Relaxed structures from a DFT study of interstitial H in amorphous In-Ga-Zn oxide (In:Ga:Zn = 4:1:1)

They can include metastable forms and reference structures, such as a clean host or a free molecule. Learned potentials proposed many of the starting structures, and made any amorphous part.

A periodic cell (Ga12HIn48O102Zn12, charge +1), relaxed in r2SCAN:
175
Lattice="13.2307 0 0 0 13.2307 0 0 0 13.2307" pbc="T T T"
Ga 2.578 9.926 0.152
In 8.074 0.299 0.286
O 0.766 9.678 0.257
O 6.379 12.36 0.33
O 10.993 4.652 0.395
In 7.276 8.78 0.433
O 3.384 2.124 0.524
Ga 10.949 2.866 0.527
In 9.407 6.015 0.644
Ga 12.697 8.323 0.84
In 4.568 5.924 0.951
In 12.913 11.341 0.957
In 7.14 3.708 1.135
O 11.488 9.77 1.124
O 8.705 10.14 1.183
O 1.068 12.946 1.234
In 1.875 3.472 1.392
O 11.129 7.129 1.407
O 11.421 12.833 1.389
O 3.727 12.967 1.544
Zn 5.125 11.614 1.63
O 3.382 10.385 1.718
O 0.388 5.091 1.825
Ga 4.437 1.35 1.927
O 8.35 7.463 1.942
In 12.812 1.076 2.104
O 6.165 2.047 2.102
O 6.158 9.866 2.08
O 8.719 4.5 2.211
O 3.235 4.776 2.182
O 3.594 7.332 2.212
O 11.037 2.347 2.301
In 10.011 8.818 2.334
Zn 1.899 6.387 2.444
O 0.41 7.71 2.395
O 6.004 5.183 2.506
O 8.42 13.138 2.464
Zn 2.266 11.796 2.575
In 7.63 11.106 2.92
O 0.925 2.411 2.96
In 4.495 8.978 2.956
In 12.081 6.234 3.137
O 0.418 10.822 3.069
In 10.359 12.547 3.148
O 5.841 12.586 3.316
O 3.779 2.206 3.392
In 7.463 6.415 3.476
In 10.033 3.543 3.689
In 4.74 4.016 3.709
O 9.654 10.616 3.715
In 6.983 1.107 3.842
O 11.373 8.238 3.885
O 12.145 0.105 4.029
In 0.098 9.019 4.022
O 10.46 5.472 4.232
O 1.983 12.647 4.264
O 5.903 7.864 4.354
O 3.855 10.221 4.464
In 2.402 1.342 4.569
Zn 0.143 3.591 4.584
O 0.233 5.546 4.646
O 8.583 2.344 4.657
O 8.62 7.868 4.879
O 5.984 2.742 5.007
O 6.98 10.819 5.035
In 0.212 11.882 4.965
H 9.183 0.926 5.087
In 5.076 11.869 5.143
O 9.611 0.007 5.16
O 3.906 5.161 5.18
O 7.57 5.265 5.177
Zn 4.614 6.843 5.212
O 1.538 8.029 5.192
O 11.569 2.98 5.316
In 10.379 9.255 5.453
O 1.187 2.434 5.711
O 12.314 10.177 5.659
Ga 7.59 3.535 5.804
O 6.717 0.176 5.926
In 11.517 0.964 5.898
In 7.129 8.92 5.863
O 3.879 0.296 5.958
In 9.36 6.153 6.029
Ga 0.928 6.491 6.076
In 2.917 9.388 6.129
In 8.276 12.074 6.387
O 1.538 10.879 6.645
O 10.655 7.587 6.73
O 8.935 10.092 6.746
In 5.343 1.653 6.781
O 3.832 7.653 6.789
O 12.696 12.777 6.832
O 9.317 4.219 6.938
Zn 3.64 4.829 7.023
O 4.419 10.883 6.983
O 1.627 5.058 7.14
In 2.796 12.361 7.393
O 10.246 1.498 7.515
O 3.822 2.952 7.495
O 6.894 3.371 7.543
In 11.163 3.427 7.49
Zn 12.934 10.771 7.564
In 1.657 2.816 7.67
O 0.345 7.197 7.729
O 6.402 8.704 7.86
O 12.837 2.336 8.136
O 8.147 6.277 8.062
O 1.986 0.818 8.356
In 11.712 7.741 8.422
O 8.962 12.252 8.394
O 12.058 5.132 8.5
Ga 8.146 4.462 8.552
In 4.713 7.317 8.627
Zn 9.58 10.37 8.619
Ga 0.709 5.524 8.745
O 11.542 9.859 8.69
In 13.08 0.408 8.83
O 5.377 1.104 8.825
O 4.293 5.323 8.808
In 5.134 10.528 8.883
Ga 9.784 0.588 9.037
Zn 5.351 3.477 9.016
Ga 7.617 7.75 8.984
O 0.394 11.727 9.273
O 3.476 11.94 9.377
Zn 6.909 0.186 9.547
O 1.435 3.795 9.581
O 8.884 8.854 9.639
O 9.646 4.028 9.744
O 4.101 8.944 9.771
In 3.485 0.933 9.893
O 8.386 1.28 10.008
O 11.316 0.411 10.073
O 6.961 4.129 10.113
Ga 11.116 5.076 10.125
O 1.622 6.332 10.14
O 6.353 11.664 10.057
O 10.943 6.935 10.24
O 6.328 7.177 10.207
Zn 2.085 11.01 10.326
O 0.899 9.509 10.407
O 4.111 2.975 10.561
In 12.372 10.609 10.615
In 3.011 4.804 10.655
Ga 9.847 8.204 11.108
O 1.659 1.041 11.205
In 0.513 2.767 11.317
In 8.478 2.962 11.299
O 12.273 4.271 11.259
In 1.384 7.875 11.434
In 4.843 8.133 11.642
O 10.779 9.685 11.568
O 4.415 0.406 11.745
In 6.464 5.559 11.652
O 4.242 6.032 11.757
In 5.334 11.707 11.902
In 11.187 0.29 12.233
O 2.994 11.334 12.193
O 12.538 11.952 12.18
In 5.012 2.36 12.335
O 5.9 9.751 12.327
O 8.829 7.604 12.475
O 9.442 12.392 12.492
O 1.53 4.134 12.594
O 8.185 4.71 12.631
O 13.069 7.229 12.621
O 3.013 8.334 12.61
O 9.743 1.915 12.745
O 7.079 2.025 12.707
In 2.516 0.141 12.958
O 12.506 1.948 13.099
In 12.91 5.244 13.065
Zn 10.031 10.664 13.058
O 5.486 4.226 13.165
O 6.063 7.103 13.229

A periodic cell (Ga12HIn48O102Zn12, charge +1), relaxed in HSE06:
175
Lattice="13.2307 0 0 0 13.2307 0 0 0 13.2307" pbc="T T T"
Ga 2.59 9.937 0.149
In 8.06 0.299 0.288
O 10.99 4.647 0.336
O 0.786 9.691 0.296
O 6.372 12.36 0.33
In 7.278 8.765 0.43
O 3.398 2.141 0.533
Ga 10.936 2.864 0.511
In 9.408 5.993 0.648
Ga 12.719 8.324 0.855
In 12.906 11.341 0.945
In 4.602 5.921 0.981
In 7.141 3.696 1.125
O 11.498 9.755 1.116
O 8.707 10.107 1.174
O 1.059 12.944 1.213
In 1.879 3.488 1.429
O 11.139 7.109 1.414
O 11.428 12.818 1.408
Zn 5.124 11.64 1.65
O 3.722 12.996 1.568
O 3.394 10.404 1.717
Ga 4.436 1.379 1.934
O 0.382 5.11 1.855
O 8.356 7.433 1.952
In 12.8 1.069 2.094
O 6.17 2.044 2.114
O 6.17 9.864 2.085
O 8.754 4.428 2.153
O 3.247 4.793 2.186
O 3.618 7.349 2.203
O 11.06 2.364 2.285
In 10.019 8.799 2.306
Zn 1.909 6.411 2.425
O 0.412 7.722 2.419
O 6.025 5.177 2.524
O 8.416 13.115 2.46
Zn 2.244 11.809 2.569
O 0.92 2.392 2.946
In 4.501 8.999 2.947
In 7.634 11.088 2.921
In 12.089 6.237 3.148
O 0.41 10.821 3.082
In 10.35 12.519 3.137
O 5.857 12.572 3.337
O 3.778 2.23 3.399
In 7.434 6.455 3.503
In 10.024 3.528 3.666
In 4.758 4.02 3.723
O 9.643 10.601 3.695
In 6.981 1.096 3.842
O 11.364 8.243 3.875
O 12.112 0.092 4.027
In 0.081 9.028 4.03
O 10.48 5.437 4.22
O 1.943 12.676 4.256
O 5.904 7.872 4.356
O 3.875 10.214 4.476
In 2.395 1.351 4.551
O 8.586 2.328 4.645
Zn 0.138 3.601 4.614
O 0.2 5.563 4.689
O 8.611 7.849 4.896
O 5.993 2.727 5.013
O 6.983 10.81 5.045
In 0.191 11.889 4.955
H 9.161 0.908 5.069
O 7.621 5.234 5.141
O 3.969 5.174 5.187
Zn 4.596 6.887 5.239
O 1.499 8.058 5.232
In 5.088 11.862 5.156
O 9.584 13.225 5.152
O 11.578 2.946 5.319
In 10.374 9.241 5.443
O 12.297 10.187 5.649
O 1.286 2.518 5.704
Ga 7.603 3.52 5.801
O 6.709 0.163 5.93
O 3.872 0.286 5.946
In 11.469 0.937 5.88
In 7.141 8.919 5.864
In 9.383 6.125 6.011
Ga 0.899 6.51 6.107
In 2.898 9.416 6.124
In 8.267 12.066 6.385
O 1.537 10.906 6.643
O 10.652 7.574 6.715
O 8.948 10.096 6.727
In 5.328 1.64 6.768
O 3.819 7.702 6.798
O 12.682 12.789 6.813
O 9.348 4.209 6.942
Zn 3.625 4.819 7.009
O 4.411 10.9 6.995
O 1.629 5.085 7.161
In 2.791 12.381 7.389
O 10.269 1.489 7.525
O 3.836 2.954 7.504
O 6.925 3.36 7.538
In 11.189 3.409 7.47
Zn 12.922 10.779 7.555
In 1.671 2.814 7.686
O 0.3 7.187 7.76
O 6.42 8.665 7.835
O 12.861 2.333 8.125
O 8.165 6.255 8.056
O 1.984 0.82 8.37
In 11.672 7.739 8.42
O 8.949 12.25 8.381
O 12.059 5.092 8.506
Ga 8.169 4.451 8.552
In 4.741 7.337 8.606
Zn 9.571 10.359 8.611
O 11.538 9.849 8.685
In 13.053 0.409 8.803
O 5.358 1.096 8.807
O 4.32 5.351 8.773
Ga 0.695 5.518 8.761
In 5.084 10.555 8.898
Ga 9.768 0.584 9.036
Zn 5.376 3.458 8.997
Ga 7.625 7.722 8.97
O 0.354 11.74 9.28
O 3.444 11.95 9.372
Zn 6.889 0.192 9.549
O 1.462 3.798 9.59
O 8.89 8.825 9.624
O 9.64 4.028 9.774
O 4.133 8.937 9.765
In 3.483 0.939 9.905
O 8.374 1.276 10.01
O 11.302 0.411 10.062
O 6.964 4.124 10.111
Ga 11.125 5.056 10.131
O 1.625 6.331 10.143
O 6.313 11.67 10.061
O 10.941 6.92 10.231
O 6.341 7.17 10.203
Zn 2.049 11.055 10.351
O 0.891 9.533 10.457
O 4.126 2.985 10.555
In 3.07 4.837 10.562
In 12.351 10.599 10.61
Ga 9.84 8.186 11.105
O 1.687 1.065 11.236
O 12.321 4.294 11.249
In 0.544 2.785 11.346
In 8.463 2.96 11.303
In 1.389 7.874 11.424
O 10.754 9.681 11.544
In 6.458 5.554 11.645
In 4.855 8.128 11.637
O 4.426 0.417 11.744
O 4.261 6.031 11.724
In 5.335 11.704 11.915
In 11.171 0.296 12.212
O 3.005 11.358 12.207
O 12.478 11.928 12.18
In 5.001 2.377 12.335
O 5.902 9.744 12.332
O 8.844 7.594 12.489
O 9.437 12.407 12.515
O 8.164 4.713 12.624
O 3.019 8.364 12.573
O 9.721 1.919 12.742
O 7.062 2.023 12.714
O 1.488 4.111 12.67
O 13.119 7.225 12.652
In 2.537 0.159 12.976
Zn 10.025 10.664 13.043
O 12.469 1.922 13.07
In 12.912 5.247 13.087
O 5.486 4.233 13.177
O 6.058 7.102 13.225

A periodic cell (Ga12HIn48O102Zn12, charge -1), relaxed in r2SCAN:
175
Lattice="13.2307 0 0 0 13.2307 0 0 0 13.2307" pbc="T T T"
Ga 2.629 9.926 0.199
In 8.121 0.261 0.251
O 0.815 9.671 0.265
O 6.419 12.331 0.28
O 10.996 4.629 0.377
In 7.309 8.791 0.407
Ga 10.928 2.842 0.489
O 3.375 2.121 0.596
In 9.42 6.002 0.647
Ga 12.727 8.32 0.844
In 4.603 6.005 0.922
In 12.962 11.34 0.958
O 11.531 9.764 1.114
O 8.75 10.131 1.132
In 7.121 3.695 1.187
O 1.069 12.972 1.247
O 11.162 7.108 1.409
O 11.412 12.777 1.355
In 1.909 3.506 1.514
O 3.758 12.986 1.542
Zn 5.186 11.67 1.631
O 3.424 10.439 1.745
O 0.385 5.191 1.829
O 8.37 7.47 1.934
O 6.209 9.834 2.042
In 12.753 1.06 2.098
O 3.203 4.988 2.072
O 3.647 7.482 2.131
Ga 4.307 1.382 2.197
O 10.905 2.288 2.245
O 8.693 4.56 2.222
O 6.052 2.142 2.264
Zn 1.944 6.524 2.328
In 10.048 8.788 2.305
O 0.443 7.772 2.41
O 8.452 13.145 2.374
O 5.997 5.243 2.516
Zn 2.31 11.868 2.616
O 0.648 2.551 2.873
In 7.675 11.04 2.933
In 4.553 9.047 2.991
O 0.46 10.863 3.084
In 10.333 12.492 3.129
O 3.308 2.652 3.21
In 12.133 6.221 3.163
O 6.055 12.416 3.315
In 7.504 6.415 3.476
In 10.032 3.528 3.672
In 4.731 4.071 3.687
O 9.652 10.494 3.655
H 4.414 0.663 3.794
In 7.084 1.052 3.854
O 11.414 8.218 3.887
O 12.098 0.114 3.981
In 0.111 9.067 4.041
O 10.459 5.46 4.214
O 1.946 12.783 4.262
O 5.925 7.89 4.372
O 3.848 10.285 4.478
O 8.489 2.478 4.593
Zn 0.152 3.483 4.577
In 2.726 1.349 4.725
O 0.173 5.484 4.736
O 8.645 7.837 4.888
O 5.862 2.743 5.036
In 0.198 11.988 4.952
O 6.969 10.764 5.12
O 9.57 12.969 5.056
O 3.928 5.195 5.201
O 7.521 5.323 5.229
Zn 4.649 6.866 5.236
O 1.53 8.027 5.207
In 5.11 11.894 5.17
O 11.554 2.893 5.306
In 10.388 9.242 5.435
O 12.297 10.223 5.62
O 1.347 2.451 5.697
Ga 7.481 3.565 5.742
In 11.163 0.854 5.792
O 6.699 0.165 5.931
In 7.164 8.877 5.908
In 9.395 6.131 6.03
Ga 0.932 6.47 6.088
In 2.91 9.4 6.125
O 3.914 0.232 6.163
In 8.295 12.043 6.357
O 1.51 10.897 6.612
O 10.704 7.571 6.711
O 3.841 7.674 6.799
O 8.956 10.033 6.767
O 12.562 12.815 6.787
In 5.407 1.643 6.856
O 9.39 4.24 6.967
Zn 3.668 4.802 7.031
O 4.386 10.844 7.016
O 1.662 5.062 7.172
In 11.229 3.399 7.428
O 3.854 2.938 7.549
O 6.929 3.363 7.526
Zn 12.889 10.802 7.506
In 2.75 12.31 7.495
O 10.239 1.501 7.568
In 1.675 2.817 7.686
O 0.386 7.204 7.751
O 6.412 8.676 7.894
O 8.173 6.269 8.077
O 12.869 2.397 8.23
O 1.973 0.821 8.399
In 11.74 7.731 8.412
O 8.924 12.231 8.399
Ga 8.195 4.44 8.535
O 12.093 5.133 8.492
In 4.719 7.295 8.63
Zn 9.575 10.356 8.62
In 13.02 0.415 8.732
O 11.545 9.858 8.669
O 4.303 5.309 8.829
Ga 0.742 5.524 8.773
O 5.41 1.141 8.906
In 5.142 10.497 8.888
Ga 7.635 7.726 9.01
Ga 9.76 0.553 9.055
Zn 5.352 3.471 9.072
O 0.414 11.749 9.206
O 3.5 11.941 9.443
Zn 6.916 0.149 9.577
O 1.476 3.8 9.61
O 8.894 8.845 9.661
O 9.649 4.026 9.783
O 4.103 8.92 9.773
In 3.489 0.967 9.932
O 11.31 0.31 10.043
O 8.379 1.255 10.044
O 6.979 4.114 10.104
Ga 11.14 5.054 10.105
O 6.359 11.631 10.058
O 1.643 6.342 10.173
O 10.971 6.922 10.225
O 6.34 7.15 10.215
O 0.912 9.54 10.4
Zn 2.087 11.044 10.392
O 4.135 2.986 10.646
In 12.381 10.646 10.562
In 3.008 4.795 10.728
Ga 9.893 8.192 11.105
O 1.698 1.051 11.252
In 0.532 2.761 11.339
In 8.462 2.955 11.316
O 12.309 4.287 11.253
In 1.395 7.912 11.44
O 10.834 9.672 11.548
In 4.868 8.129 11.631
In 6.477 5.53 11.655
O 4.437 0.41 11.762
O 4.262 6.043 11.771
In 5.313 11.698 11.895
In 11.219 0.262 12.21
O 3.013 11.338 12.223
O 12.594 11.939 12.162
O 5.925 9.746 12.294
O 9.473 12.361 12.415
In 4.997 2.336 12.456
O 8.88 7.592 12.473
O 1.537 4.122 12.635
O 8.192 4.693 12.643
O 13.093 7.231 12.622
O 3.04 8.354 12.6
O 9.746 1.883 12.687
O 7.085 2.027 12.801
In 2.551 0.176 13.01
O 12.474 1.92 13.045
Zn 10.083 10.657 13.038
In 12.926 5.239 13.079
O 5.5 4.241 13.187
O 6.125 7.106 13.19

A periodic cell (Ga12HIn48O102Zn12, charge -1), relaxed in HSE06:
175
Lattice="13.2307 0 0 0 13.2307 0 0 0 13.2307" pbc="T T T"
Ga 2.632 9.938 0.193
In 8.104 0.269 0.264
O 10.983 4.627 0.326
O 0.824 9.69 0.301
O 6.411 12.333 0.285
In 7.306 8.776 0.407
Ga 10.92 2.842 0.476
O 3.398 2.128 0.6
In 9.416 5.987 0.651
In 4.616 5.997 0.94
Ga 12.744 8.322 0.86
In 12.947 11.344 0.952
O 11.536 9.752 1.11
O 8.749 10.103 1.12
In 7.115 3.691 1.179
O 1.058 12.969 1.228
O 11.164 7.097 1.416
O 11.416 12.768 1.387
In 1.911 3.508 1.533
Zn 5.179 11.688 1.647
O 3.747 13.004 1.559
O 3.433 10.448 1.741
O 0.36 5.196 1.866
O 8.373 7.448 1.943
O 6.221 9.824 2.048
In 12.742 1.056 2.1
O 3.198 4.997 2.065
O 3.663 7.482 2.135
Ga 4.322 1.398 2.193
O 10.929 2.314 2.236
O 8.703 4.519 2.188
O 6.074 2.128 2.264
Zn 1.943 6.527 2.329
In 10.052 8.777 2.284
O 0.444 7.779 2.429
O 8.451 13.131 2.378
O 6.001 5.235 2.53
Zn 2.287 11.877 2.607
O 0.663 2.526 2.868
In 7.676 11.031 2.924
In 4.558 9.055 2.977
O 0.451 10.86 3.099
In 10.328 12.479 3.138
O 3.331 2.661 3.211
In 12.133 6.223 3.175
O 6.066 12.401 3.328
In 7.478 6.441 3.491
O 9.638 10.486 3.637
In 10.016 3.521 3.656
In 4.735 4.077 3.701
H 4.43 0.67 3.808
In 7.079 1.043 3.853
O 11.407 8.225 3.878
O 12.088 0.108 3.986
In 0.099 9.07 4.047
O 10.472 5.434 4.207
O 1.927 12.785 4.265
O 5.933 7.891 4.371
O 3.877 10.264 4.489
O 8.485 2.469 4.583
Zn 0.16 3.478 4.582
In 2.722 1.341 4.698
O 0.158 5.494 4.759
O 8.64 7.826 4.902
In 0.185 11.987 4.948
O 5.863 2.746 5.041
O 6.973 10.764 5.134
O 9.581 12.956 5.062
O 3.971 5.212 5.203
O 7.563 5.3 5.203
O 1.498 8.05 5.244
In 5.122 11.885 5.175
O 11.561 2.873 5.304
Zn 4.634 6.907 5.255
In 10.386 9.231 5.426
O 12.289 10.225 5.616
O 1.407 2.486 5.691
Ga 7.482 3.554 5.736
In 11.162 0.847 5.789
O 6.699 0.163 5.924
In 7.177 8.881 5.903
In 9.412 6.112 6.013
O 3.91 0.226 6.146
Ga 0.908 6.479 6.109
In 2.898 9.423 6.122
In 8.298 12.042 6.348
O 1.515 10.914 6.627
O 10.696 7.563 6.702
O 8.971 10.041 6.748
In 5.391 1.633 6.834
O 3.832 7.715 6.806
O 12.564 12.816 6.781
O 9.426 4.247 6.984
Zn 3.653 4.794 7.016
O 4.383 10.859 7.023
O 1.66 5.075 7.185
In 11.251 3.388 7.409
O 3.864 2.941 7.548
O 6.957 3.357 7.521
Zn 12.882 10.808 7.507
In 2.752 12.329 7.487
O 10.263 1.498 7.566
In 1.685 2.807 7.689
O 0.341 7.184 7.77
O 6.428 8.645 7.869
O 8.18 6.254 8.075
O 12.89 2.382 8.196
O 1.976 0.819 8.412
In 11.705 7.727 8.409
O 8.92 12.235 8.382
Ga 8.218 4.436 8.537
O 12.093 5.093 8.504
In 4.747 7.318 8.608
Zn 9.571 10.348 8.609
In 13.002 0.415 8.723
O 11.546 9.845 8.671
O 4.331 5.336 8.793
Ga 0.725 5.511 8.781
O 5.394 1.137 8.88
In 5.099 10.523 8.899
Ga 9.747 0.561 9.045
Ga 7.639 7.707 8.999
Zn 5.389 3.44 9.05
O 0.374 11.757 9.231
O 3.47 11.945 9.433
Zn 6.9 0.16 9.577
O 1.498 3.796 9.614
O 8.896 8.824 9.648
O 9.642 4.034 9.815
O 4.134 8.915 9.767
In 3.488 0.969 9.941
O 11.297 0.338 10.034
O 8.37 1.261 10.038
O 6.982 4.114 10.105
Ga 11.148 5.039 10.117
O 6.32 11.643 10.059
O 1.649 6.338 10.163
O 10.967 6.913 10.216
O 6.348 7.148 10.213
Zn 2.058 11.077 10.411
O 0.908 9.55 10.45
O 4.151 2.992 10.631
In 3.08 4.828 10.605
In 12.368 10.623 10.571
Ga 9.882 8.176 11.103
O 1.72 1.074 11.278
In 8.449 2.957 11.321
O 12.351 4.311 11.251
In 0.563 2.784 11.374
In 1.404 7.895 11.432
O 10.806 9.667 11.531
In 4.875 8.127 11.628
In 6.473 5.531 11.652
O 4.271 6.042 11.742
O 4.448 0.418 11.756
In 5.318 11.698 11.909
In 11.197 0.274 12.188
O 3.021 11.359 12.233
O 12.522 11.916 12.167
O 5.923 9.742 12.299
In 4.988 2.354 12.447
O 9.462 12.383 12.445
O 8.883 7.579 12.48
O 8.17 4.697 12.64
O 3.042 8.381 12.57
O 9.721 1.892 12.693
O 1.484 4.093 12.721
O 13.14 7.225 12.655
O 7.067 2.027 12.8
In 2.567 0.192 13.024
O 12.44 1.9 13.02
Zn 10.076 10.663 13.026
In 12.92 5.241 13.111
O 5.499 4.249 13.193
O 6.109 7.106 13.19

A periodic cell (Ga12HIn48O102Zn12, charge -1), relaxed in r2SCAN:
175
Lattice="13.2307 0 0 0 13.2307 0 0 0 13.2307" pbc="T T T"
O 5.989 7.094 0.002
Ga 2.633 9.833 0.112
In 8.122 0.269 0.171
O 11.063 4.538 0.23
O 0.833 9.556 0.285
O 6.437 12.34 0.268
Ga 10.989 2.759 0.435
In 7.295 8.709 0.455
O 3.544 1.982 0.635
In 9.516 5.97 0.563
Ga 12.75 8.217 0.868
In 13.015 11.269 0.968
In 7.152 3.741 1.116
O 11.559 9.701 1.111
O 8.734 10.086 1.109
In 4.746 5.953 1.21
O 1.251 12.737 1.171
In 1.989 3.294 1.423
O 11.17 7.038 1.432
O 11.684 12.893 1.418
Zn 5.208 11.528 1.542
O 0.82 5.086 1.636
O 3.466 10.297 1.633
O 3.818 12.847 1.558
O 8.391 7.434 1.919
H 9.695 1.55 2.005
O 8.816 4.533 2.124
O 3.424 4.654 2.138
Ga 4.572 1.147 2.222
O 10.473 2.109 2.151
O 6.206 9.894 2.178
O 6.145 2.255 2.272
In 10.05 8.77 2.286
In 0.234 1.003 2.367
Zn 1.986 6.428 2.353
O 3.673 7.336 2.378
O 8.487 13.155 2.359
O 0.393 7.646 2.458
O 6.193 5.202 2.578
Zn 2.45 11.76 2.735
In 7.795 11.107 2.824
In 4.447 9.095 3.054
O 0.548 10.85 3.136
In 10.491 12.579 3.103
O 12.057 4.084 3.16
In 11.973 6.186 3.285
O 5.714 13.03 3.316
O 3.601 2.211 3.407
In 7.962 6.112 3.472
O 9.757 10.585 3.58
In 4.833 3.936 3.664
In 10.146 3.631 3.765
In 7.201 1.2 3.933
O 11.362 8.235 3.889
O 12.177 0.245 4.033
In 0.1 9.039 4.035
O 1.69 13.224 3.964
O 9.975 5.689 4.311
O 3.622 10.667 4.267
O 8.542 2.648 4.628
Zn 13.03 3.83 4.846
O 0.022 5.794 4.941
O 8.454 7.964 4.893
O 5.255 8.48 4.93
O 7.022 10.995 4.86
In 2.576 1.552 5.04
In 0.264 12.02 4.951
O 9.606 13.135 4.992
O 5.969 2.752 5.068
O 3.988 5.198 5.068
In 5.132 11.985 5.077
O 1.607 8.154 5.193
O 7.299 5.437 5.352
In 10.34 9.302 5.393
Zn 4.641 6.831 5.511
O 12.29 10.242 5.595
O 0.851 2.468 5.7
O 11.369 3.004 5.678
In 11.223 0.933 5.85
Ga 7.517 3.668 5.854
In 7.063 9.127 5.859
O 3.88 0.178 6.024
O 6.712 0.227 5.985
In 3.102 9.426 6.004
In 9.153 6.287 6.225
Ga 1.025 6.668 6.178
In 8.346 12.198 6.311
O 1.563 10.948 6.466
O 8.931 10.201 6.653
In 5.342 1.68 6.797
O 3.445 2.707 6.762
Zn 3.613 4.643 6.832
O 10.562 7.689 6.756
O 12.596 12.846 6.8
O 4.462 10.85 6.907
O 9.219 4.269 7.037
O 3.559 7.603 7.028
O 1.64 5.115 7.131
Zn 12.929 10.775 7.445
In 2.778 12.293 7.452
O 6.832 3.355 7.596
O 10.256 1.393 7.707
In 1.446 2.82 7.667
In 11.023 3.354 7.756
O 0.371 7.283 7.846
O 6.492 8.935 7.87
O 8.089 6.33 8.169
O 1.943 0.825 8.319
In 11.695 7.814 8.395
O 8.778 12.234 8.409
O 4.358 5.018 8.541
O 12.086 5.131 8.47
Zn 9.512 10.379 8.547
Ga 8.113 4.498 8.588
O 11.513 9.931 8.623
Ga 0.739 5.543 8.747
In 13.001 0.295 8.791
O 5.31 1.207 8.833
O 12.774 2.345 8.797
In 5.166 10.365 8.802
In 3.872 6.974 8.986
Ga 7.49 7.847 8.995
Zn 5.437 3.477 9.15
O 0.492 11.648 9.144
Ga 9.723 0.42 9.165
O 3.505 11.894 9.366
Zn 6.844 0.141 9.468
O 1.537 3.857 9.507
O 8.887 8.883 9.585
O 9.742 4.009 9.754
O 4.038 8.915 9.806
In 3.438 0.896 9.92
O 1.888 6.415 10
O 6.292 11.622 9.993
O 8.326 1.199 10.096
O 7.048 4.127 10.148
Ga 11.172 5.15 10.128
O 11.266 13.189 10.077
O 10.929 6.979 10.19
Zn 2.144 10.897 10.315
O 6.53 7.345 10.436
O 0.874 9.469 10.412
In 12.361 10.65 10.52
O 4.163 2.927 10.615
In 2.946 4.627 10.898
In 0.409 2.698 11.051
O 12.52 4.515 11.131
O 4.366 6.1 11.098
Ga 9.806 8.226 11.052
O 1.711 1.017 11.215
In 8.5 2.941 11.314
In 1.359 7.841 11.443
O 10.83 9.645 11.519
In 6.501 5.608 11.623
In 4.896 8.165 11.625
O 4.465 0.37 11.721
In 5.339 11.669 11.848
O 3.068 11.233 12.144
O 12.665 11.842 12.172
In 11.313 0.17 12.285
In 5.019 2.333 12.44
O 1.636 3.949 12.446
O 5.902 9.757 12.436
O 8.885 7.598 12.48
O 9.554 12.317 12.538
O 8.21 4.709 12.609
O 13.093 7.129 12.628
O 3.041 8.189 12.607
O 9.704 1.826 12.703
O 12.412 1.957 12.721
O 7.076 2.059 12.784
In 2.628 0.104 12.973
Zn 10.118 10.569 13.034
O 5.46 4.34 13.092
In 13.044 5.115 13.083
